Relaxed crystal structures

Ag2CdO4 (I41/amd), relaxed in r2SCAN+U:
{"group": "I4_1/amd", "origin": 2, "cell": {"a": 5.91, "c": 11.534}, "sites": [["Ag", "8c", 0, 0, 0], ["Cd", "4b", 0, 0.25, 0.375], ["O", "16h", 0, 0.0199, 0.7554]]}

Cu2MgO4 (I41/amd), relaxed in r2SCAN+U:
{"group": "I4_1/amd", "origin": 2, "cell": {"a": 5.416, "c": 10.673}, "sites": [["Cu", "8c", 0, 0, 0], ["Mg", "4b", 0, 0.25, 0.375], ["O", "16h", 0, 0.0233, 0.7477]]}

Ag2ZnO4 (I41/amd), relaxed in r2SCAN+U:
{"group": "I4_1/amd", "origin": 2, "cell": {"a": 5.815, "c": 10.844}, "sites": [["Ag", "8c", 0, 0, 0], ["Zn", "4b", 0, 0.25, 0.375], ["O", "16h", 0, 0.0133, 0.7374]]}

ZnAu2O4 (I41/amd), relaxed in r2SCAN+U:
{"group": "I4_1/amd", "origin": 2, "cell": {"a": 5.85, "c": 11.588}, "sites": [["Au", "8c", 0, 0, 0], ["Zn", "4b", 0, 0.25, 0.375], ["O", "16h", 0, 0.0238, 0.721]]}
